Relaxed structures from a DFT study of these cases:
- triangular 15-atom Ru islands on the (0001) surface of Ru (P63/mmc); unreconstructed, one layer high on the crystal's own sites, 6×6 cell, one bounded by A steps (square microfacets) and one by B steps (triangular microfacets)
- a triangular 15-atom Ru island on the (0001) surface of Ru (P63/mmc); unreconstructed, one layer high on the crystal's own sites, 6×6 cell

They can include metastable forms, forms that only their symmetry keeps from distorting, and reference structures, such as a clean host or a free molecule. Many lattices were held, and may come from another functional.

A slab (159 Ru atoms), relaxed in PBEsol with the first 72 atoms held:
159
Lattice="16.1202 0 0 8.0601 13.9605 0 0 0 20.4" pbc="T T F"
Ru 2.687 1.551 5.524
Ru 5.373 1.551 5.524
Ru 8.06 1.551 5.524
Ru 10.747 1.551 5.524
Ru 13.434 1.551 5.524
Ru 16.12 1.551 5.524
Ru 4.03 3.878 5.524
Ru 6.717 3.878 5.524
Ru 9.403 3.878 5.524
Ru 12.09 3.878 5.524
Ru 14.777 3.878 5.524
Ru 17.464 3.878 5.524
Ru 5.373 6.205 5.524
Ru 8.06 6.205 5.524
Ru 10.747 6.205 5.524
Ru 13.433 6.205 5.524
Ru 16.12 6.205 5.524
Ru 18.807 6.205 5.524
Ru 6.717 8.531 5.524
Ru 9.403 8.531 5.524
Ru 12.09 8.531 5.524
Ru 14.777 8.531 5.524
Ru 17.464 8.531 5.524
Ru 20.15 8.531 5.524
Ru 8.06 10.858 5.524
Ru 10.747 10.858 5.524
Ru 13.433 10.858 5.524
Ru 16.12 10.858 5.524
Ru 18.807 10.858 5.524
Ru 21.494 10.858 5.524
Ru 9.403 13.185 5.524
Ru 12.09 13.185 5.524
Ru 14.777 13.185 5.524
Ru 17.464 13.185 5.524
Ru 20.15 13.185 5.524
Ru 22.837 13.185 5.524
Ru 1.343 0.776 7.641
Ru 4.03 0.776 7.641
Ru 6.717 0.776 7.641
Ru 9.403 0.776 7.641
Ru 12.09 0.776 7.641
Ru 14.777 0.776 7.641
Ru 2.687 3.102 7.641
Ru 5.373 3.102 7.641
Ru 8.06 3.102 7.641
Ru 10.747 3.102 7.641
Ru 13.434 3.102 7.641
Ru 16.12 3.102 7.641
Ru 4.03 5.429 7.641
Ru 6.717 5.429 7.641
Ru 9.403 5.429 7.641
Ru 12.09 5.429 7.641
Ru 14.777 5.429 7.641
Ru 17.464 5.429 7.641
Ru 5.373 7.756 7.641
Ru 8.06 7.756 7.641
Ru 10.747 7.756 7.641
Ru 13.433 7.756 7.641
Ru 16.12 7.756 7.641
Ru 18.807 7.756 7.641
Ru 6.717 10.083 7.641
Ru 9.403 10.083 7.641
Ru 12.09 10.083 7.641
Ru 14.777 10.083 7.641
Ru 17.464 10.083 7.641
Ru 20.15 10.083 7.641
Ru 8.06 12.409 7.641
Ru 10.747 12.409 7.641
Ru 13.433 12.409 7.641
Ru 16.12 12.409 7.641
Ru 18.807 12.409 7.641
Ru 21.494 12.409 7.641
Ru 10.749 1.573 9.733
Ru 13.434 1.569 9.742
Ru 16.118 1.573 9.733
Ru 6.737 8.523 9.733
Ru 20.13 8.523 9.733
Ru 8.076 10.849 9.742
Ru 18.791 10.849 9.742
Ru 21.494 10.861 9.729
Ru 9.421 13.172 9.733
Ru 17.446 13.172 9.733
Ru 20.152 13.184 9.729
Ru 22.835 13.184 9.729
Ru 2.695 1.556 9.763
Ru 5.373 1.554 9.781
Ru 8.052 1.556 9.763
Ru 4.032 3.877 9.781
Ru 6.715 3.877 9.781
Ru 9.398 3.881 9.75
Ru 12.095 3.881 9.759
Ru 14.772 3.881 9.759
Ru 17.469 3.881 9.75
Ru 5.373 6.195 9.763
Ru 8.061 6.199 9.75
Ru 10.752 6.208 9.757
Ru 13.433 6.205 9.764
Ru 16.115 6.208 9.757
Ru 18.806 6.199 9.75
Ru 9.409 8.534 9.759
Ru 12.091 8.531 9.764
Ru 14.776 8.531 9.764
Ru 17.458 8.534 9.759
Ru 10.747 10.852 9.759
Ru 13.434 10.852 9.757
Ru 16.12 10.852 9.759
Ru 12.096 13.188 9.75
Ru 14.771 13.188 9.75
Ru 1.306 0.754 11.797
Ru 9.44 0.754 11.797
Ru 12.095 0.786 11.846
Ru 14.772 0.786 11.846
Ru 9.393 5.423 11.799
Ru 12.102 5.429 11.803
Ru 14.765 5.429 11.803
Ru 17.474 5.423 11.799
Ru 5.373 7.799 11.797
Ru 10.753 7.767 11.803
Ru 13.433 7.756 11.802
Ru 16.114 7.767 11.803
Ru 6.729 10.082 11.846
Ru 12.084 10.072 11.803
Ru 14.783 10.072 11.803
Ru 20.138 10.082 11.846
Ru 8.067 12.399 11.846
Ru 13.433 12.421 11.799
Ru 18.8 12.399 11.846
Ru 21.494 12.409 11.833
Ru 4.097 0.713 11.901
Ru 6.65 0.713 11.901
Ru 5.373 3.102 11.867
Ru 10.758 3.131 11.861
Ru 13.434 3.123 11.872
Ru 16.109 3.131 11.861
Ru 2.666 3.192 11.901
Ru 8.081 3.192 11.901
Ru 3.942 5.403 11.901
Ru 6.804 5.403 11.901
Ru 8.09 7.751 11.861
Ru 18.777 7.751 11.861
Ru 9.421 10.072 11.872
Ru 17.446 10.072 11.872
Ru 10.766 12.385 11.861
Ru 16.101 12.385 11.861
Ru 2.673 1.543 13.696
Ru 8.074 1.543 13.696
Ru 5.373 6.22 13.696
Ru 10.731 1.446 13.833
Ru 16.136 1.446 13.833
Ru 6.618 8.57 13.833
Ru 20.249 8.57 13.833
Ru 9.32 13.251 13.833
Ru 17.547 13.251 13.833
Ru 13.434 1.428 13.879
Ru 7.954 10.92 13.879
Ru 18.913 10.92 13.879
Ru 21.494 10.863 13.869
Ru 20.155 13.182 13.869
Ru 22.833 13.182 13.869

A slab (159 Ru atoms), relaxed in PBEsol with the first 72 atoms held:
159
Lattice="16.1202 0 0 8.0601 13.9605 0 0 0 20.4" pbc="T T F"
Ru 2.687 1.551 5.524
Ru 5.373 1.551 5.524
Ru 8.06 1.551 5.524
Ru 10.747 1.551 5.524
Ru 13.434 1.551 5.524
Ru 16.12 1.551 5.524
Ru 4.03 3.878 5.524
Ru 6.717 3.878 5.524
Ru 9.403 3.878 5.524
Ru 12.09 3.878 5.524
Ru 14.777 3.878 5.524
Ru 17.464 3.878 5.524
Ru 5.373 6.205 5.524
Ru 8.06 6.205 5.524
Ru 10.747 6.205 5.524
Ru 13.433 6.205 5.524
Ru 16.12 6.205 5.524
Ru 18.807 6.205 5.524
Ru 6.717 8.531 5.524
Ru 9.403 8.531 5.524
Ru 12.09 8.531 5.524
Ru 14.777 8.531 5.524
Ru 17.464 8.531 5.524
Ru 20.15 8.531 5.524
Ru 8.06 10.858 5.524
Ru 10.747 10.858 5.524
Ru 13.433 10.858 5.524
Ru 16.12 10.858 5.524
Ru 18.807 10.858 5.524
Ru 21.494 10.858 5.524
Ru 9.403 13.185 5.524
Ru 12.09 13.185 5.524
Ru 14.777 13.185 5.524
Ru 17.464 13.185 5.524
Ru 20.15 13.185 5.524
Ru 22.837 13.185 5.524
Ru 1.343 0.776 7.641
Ru 4.03 0.776 7.641
Ru 6.717 0.776 7.641
Ru 9.403 0.776 7.641
Ru 12.09 0.776 7.641
Ru 14.777 0.776 7.641
Ru 2.687 3.102 7.641
Ru 5.373 3.102 7.641
Ru 8.06 3.102 7.641
Ru 10.747 3.102 7.641
Ru 13.434 3.102 7.641
Ru 16.12 3.102 7.641
Ru 4.03 5.429 7.641
Ru 6.717 5.429 7.641
Ru 9.403 5.429 7.641
Ru 12.09 5.429 7.641
Ru 14.777 5.429 7.641
Ru 17.464 5.429 7.641
Ru 5.373 7.756 7.641
Ru 8.06 7.756 7.641
Ru 10.747 7.756 7.641
Ru 13.433 7.756 7.641
Ru 16.12 7.756 7.641
Ru 18.807 7.756 7.641
Ru 6.717 10.083 7.641
Ru 9.403 10.083 7.641
Ru 12.09 10.083 7.641
Ru 14.777 10.083 7.641
Ru 17.464 10.083 7.641
Ru 20.15 10.083 7.641
Ru 8.06 12.409 7.641
Ru 10.747 12.409 7.641
Ru 13.433 12.409 7.641
Ru 16.12 12.409 7.641
Ru 18.807 12.409 7.641
Ru 21.494 12.409 7.641
Ru 5.37 1.539 9.738
Ru 8.06 1.536 9.735
Ru 10.751 1.539 9.738
Ru 16.12 1.555 9.749
Ru 4.018 3.881 9.738
Ru 6.717 3.878 9.728
Ru 9.404 3.878 9.728
Ru 12.103 3.881 9.738
Ru 5.36 6.212 9.735
Ru 8.06 6.205 9.728
Ru 10.76 6.212 9.735
Ru 13.442 6.205 9.748
Ru 18.799 6.205 9.748
Ru 6.708 8.541 9.738
Ru 9.412 8.541 9.738
Ru 12.095 8.538 9.748
Ru 20.146 8.538 9.748
Ru 9.407 13.183 9.749
Ru 14.773 13.178 9.748
Ru 17.467 13.178 9.748
Ru 22.834 13.183 9.749
Ru 2.685 1.55 9.762
Ru 13.435 1.55 9.762
Ru 14.779 3.881 9.753
Ru 17.461 3.881 9.753
Ru 16.12 6.209 9.761
Ru 14.782 8.535 9.765
Ru 17.458 8.535 9.765
Ru 8.06 10.86 9.762
Ru 10.751 10.859 9.753
Ru 13.437 10.856 9.761
Ru 16.12 10.852 9.765
Ru 18.803 10.856 9.761
Ru 21.49 10.859 9.753
Ru 12.091 13.181 9.753
Ru 20.149 13.181 9.753
Ru 5.394 3.114 11.84
Ru 8.06 3.111 11.844
Ru 10.726 3.114 11.84
Ru 16.12 3.099 11.815
Ru 6.725 5.425 11.844
Ru 9.396 5.425 11.844
Ru 14.781 5.427 11.805
Ru 17.459 5.427 11.805
Ru 8.06 7.732 11.84
Ru 13.437 7.758 11.807
Ru 16.12 7.776 11.803
Ru 18.804 7.758 11.807
Ru 12.09 10.087 11.805
Ru 14.794 10.073 11.803
Ru 17.446 10.073 11.803
Ru 20.15 10.087 11.805
Ru 10.744 12.411 11.815
Ru 13.43 12.407 11.805
Ru 16.12 12.405 11.807
Ru 18.811 12.407 11.805
Ru 21.497 12.411 11.815
Ru 4.073 0.702 11.898
Ru 6.715 0.737 11.873
Ru 9.405 0.737 11.873
Ru 12.048 0.702 11.898
Ru 1.302 0.752 11.864
Ru 14.818 0.752 11.864
Ru 2.644 3.176 11.898
Ru 13.476 3.176 11.898
Ru 3.996 5.447 11.873
Ru 12.124 5.447 11.873
Ru 5.341 7.776 11.873
Ru 10.779 7.776 11.873
Ru 6.631 10.083 11.898
Ru 9.489 10.083 11.898
Ru 8.06 12.457 11.864
Ru 2.804 1.619 13.756
Ru 13.316 1.619 13.756
Ru 5.377 1.666 13.848
Ru 10.743 1.666 13.848
Ru 4.131 3.824 13.848
Ru 11.989 3.824 13.848
Ru 6.814 8.471 13.848
Ru 9.306 8.471 13.848
Ru 8.06 10.723 13.756
Ru 8.06 1.645 13.861
Ru 6.723 3.881 13.868
Ru 9.398 3.881 13.868
Ru 5.455 6.158 13.861
Ru 8.06 6.198 13.868
Ru 10.665 6.158 13.861
